Relaxed structures from a DFT study of these cases:
- Sb in place of one Al atom in the top plane of the Al-terminated RuAl(100) surface
- Sb in place of one Al atom 2.8 Å below the Al-terminated RuAl(100) surface
- Sb in place of one Al atom 5.8 Å below the Al-terminated RuAl(100) surface

They can include metastable forms, forms that only their symmetry keeps from distorting, and reference structures, such as a clean host or a free molecule. Many lattices were held, and may come from another functional. Learned potentials proposed many of the starting structures, and made any amorphous part.

A slab (39 Al, 32 Ru and 1 Sb atoms), relaxed in rev-vdW-DF2 with the first 24 atoms held:
72
Lattice="8.4615 0 0 0 8.4615 0 0 0 25.5" pbc="T T F"
Al 0 0 5.5
Al 4.231 0 5.5
Al 2.115 2.115 5.5
Al 6.346 2.115 5.5
Al 0 4.231 5.5
Al 4.231 4.231 5.5
Al 2.115 6.346 5.5
Al 6.346 6.346 5.5
Ru 2.115 0 6.996
Ru 6.346 0 6.996
Ru 0 2.115 6.996
Ru 4.231 2.115 6.996
Ru 2.115 4.231 6.996
Ru 6.346 4.231 6.996
Ru 0 6.346 6.996
Ru 4.231 6.346 6.996
Al 0 0 8.492
Al 4.231 0 8.492
Al 2.115 2.115 8.492
Al 6.346 2.115 8.492
Al 0 4.231 8.492
Al 4.231 4.231 8.492
Al 2.115 6.346 8.492
Al 6.346 6.346 8.492
Ru 2.116 0 9.987
Ru 6.345 0 9.987
Ru 0 2.115 9.986
Ru 4.23 2.115 9.987
Ru 2.116 4.231 9.986
Ru 6.345 4.231 9.986
Ru 0 6.347 9.986
Ru 4.23 6.347 9.987
Al 4.23 0.001 11.479
Al 8.461 0.001 11.475
Al 2.114 2.116 11.476
Al 6.346 2.117 11.476
Al -0.001 4.231 11.473
Al 4.23 4.232 11.475
Al 2.114 6.347 11.476
Al 6.346 6.347 11.476
Ru 2.113 0.001 12.972
Ru 6.346 0.001 12.972
Ru 4.23 2.118 12.972
Ru 8.46 2.115 12.966
Ru 2.116 4.232 12.966
Ru 6.343 4.232 12.967
Ru 4.229 6.346 12.972
Ru 8.46 6.349 12.967
Al 8.46 4.232 14.433
Al 4.229 0.002 14.465
Al 8.46 0.001 14.459
Al 2.127 2.104 14.451
Al 6.332 2.104 14.451
Al 4.23 4.232 14.459
Al 2.127 6.36 14.451
Al 6.332 6.361 14.451
Ru 8.46 2.114 15.982
Ru 2.117 4.232 15.982
Ru 6.343 4.233 15.982
Ru 8.46 6.349 15.982
Ru 2.155 0.001 16.057
Ru 6.304 0.001 16.056
Ru 4.23 2.076 16.057
Ru 4.229 6.389 16.056
Al 8.46 0.001 17.245
Al 4.23 4.232 17.245
Al 8.46 4.232 17.242
Al 2.082 2.149 17.262
Al 6.378 2.149 17.261
Al 2.082 6.315 17.261
Al 6.377 6.315 17.261
Sb 4.23 0.001 17.907

A slab (39 Al, 32 Ru and 1 Sb atoms), relaxed in rev-vdW-DF2 with the first 24 atoms held:
72
Lattice="8.4615 0 0 0 8.4615 0 0 0 25.5" pbc="T T F"
Al 0 0 5.5
Al 4.231 0 5.5
Al 2.115 2.115 5.5
Al 6.346 2.115 5.5
Al 0 4.231 5.5
Al 4.231 4.231 5.5
Al 2.115 6.346 5.5
Al 6.346 6.346 5.5
Ru 2.115 0 6.996
Ru 6.346 0 6.996
Ru 0 2.115 6.996
Ru 4.231 2.115 6.996
Ru 2.115 4.231 6.996
Ru 6.346 4.231 6.996
Ru 0 6.346 6.996
Ru 4.231 6.346 6.996
Al 0 0 8.492
Al 4.231 0 8.492
Al 2.115 2.115 8.492
Al 6.346 2.115 8.492
Al 0 4.231 8.492
Al 4.231 4.231 8.492
Al 2.115 6.346 8.492
Al 6.346 6.346 8.492
Ru 2.111 0 9.986
Ru 6.351 0 9.986
Ru 0 2.119 9.987
Ru 4.231 2.12 9.986
Ru 2.112 4.231 9.987
Ru 6.35 4.231 9.988
Ru 0 6.343 9.987
Ru 4.231 6.342 9.986
Al 4.231 0 11.429
Al 0 0 11.467
Al 2.114 2.117 11.479
Al 6.348 2.117 11.479
Al 0 4.231 11.487
Al 4.231 4.231 11.467
Al 2.114 6.345 11.479
Al 6.348 6.345 11.479
Ru 2.095 0 12.978
Ru 6.366 0 12.978
Ru 0 2.11 12.976
Ru 4.231 2.136 12.978
Ru 2.121 4.231 12.976
Ru 6.34 4.231 12.976
Ru 4.231 6.326 12.978
Ru 0 6.352 12.976
Al 0 0 14.486
Sb 4.23 0 14.475
Al 2.071 2.161 14.474
Al 6.391 2.161 14.474
Al 0 4.231 14.468
Al 4.231 4.231 14.486
Al 2.07 6.302 14.474
Al 6.391 6.302 14.474
Ru 2.117 0.001 16.079
Ru 6.344 0.001 16.078
Ru 0 2.112 16.058
Ru 4.231 2.114 16.079
Ru 2.12 4.231 16.058
Ru 6.342 4.231 16.058
Ru 4.231 6.348 16.079
Ru 0 6.352 16.059
Al 0 0.001 17.326
Al 2.106 2.125 17.32
Al 6.355 2.125 17.32
Al 0 4.232 17.303
Al 4.231 4.232 17.327
Al 2.106 6.338 17.32
Al 6.355 6.338 17.32
Al 4.231 0 17.415

A slab (39 Al, 32 Ru and 1 Sb atoms), relaxed in rev-vdW-DF2 with the first 24 atoms held:
72
Lattice="8.4615 0 0 0 8.4615 0 0 0 25.5" pbc="T T F"
Al 0 0 5.5
Al 4.231 0 5.5
Al 2.115 2.115 5.5
Al 6.346 2.115 5.5
Al 0 4.231 5.5
Al 4.231 4.231 5.5
Al 2.115 6.346 5.5
Al 6.346 6.346 5.5
Ru 2.115 0 6.996
Ru 6.346 0 6.996
Ru 0 2.115 6.996
Ru 4.231 2.115 6.996
Ru 2.115 4.231 6.996
Ru 6.346 4.231 6.996
Ru 0 6.346 6.996
Ru 4.231 6.346 6.996
Al 0 0 8.492
Al 4.231 0 8.492
Al 2.115 2.115 8.492
Al 6.346 2.115 8.492
Al 0 4.231 8.492
Al 4.231 4.231 8.492
Al 2.115 6.346 8.492
Al 6.346 6.346 8.492
Ru 2.137 0 9.995
Ru 6.324 0 9.995
Ru 0 2.138 9.995
Ru 4.231 2.115 9.993
Ru 2.115 4.231 9.993
Ru 6.347 4.231 9.993
Ru 0 6.324 9.995
Ru 4.231 6.347 9.993
Sb 0 0 11.51
Al 4.231 0 11.511
Al 2.159 2.16 11.507
Al 6.302 2.16 11.507
Al 0 4.231 11.511
Al 4.231 4.231 11.507
Al 2.159 6.303 11.507
Al 6.302 6.303 11.507
Ru 2.134 0 13.028
Ru 6.328 0.001 13.028
Ru 0 2.134 13.028
Ru 4.23 2.114 13.021
Ru 2.113 4.231 13.021
Ru 6.347 4.231 13.021
Ru 0 6.328 13.028
Ru 4.23 6.348 13.021
Al 4.231 0.001 14.52
Al 2.118 2.119 14.507
Al 6.343 2.119 14.507
Al 0 4.231 14.52
Al 4.23 4.232 14.502
Al 2.118 6.344 14.507
Al 6.343 6.344 14.507
Al 0.001 0 14.555
Ru 2.117 0.001 16.072
Ru 6.345 0.001 16.072
Ru 0 2.118 16.072
Ru 4.231 2.117 16.07
Ru 2.116 4.232 16.07
Ru 6.345 4.232 16.07
Ru 0 6.346 16.072
Ru 4.231 6.346 16.07
Al 0.001 0.001 17.337
Al 4.231 0 17.332
Al 2.117 2.117 17.329
Al 6.346 2.117 17.329
Al 0 4.232 17.332
Al 4.231 4.231 17.327
Al 2.117 6.345 17.329
Al 6.346 6.345 17.329
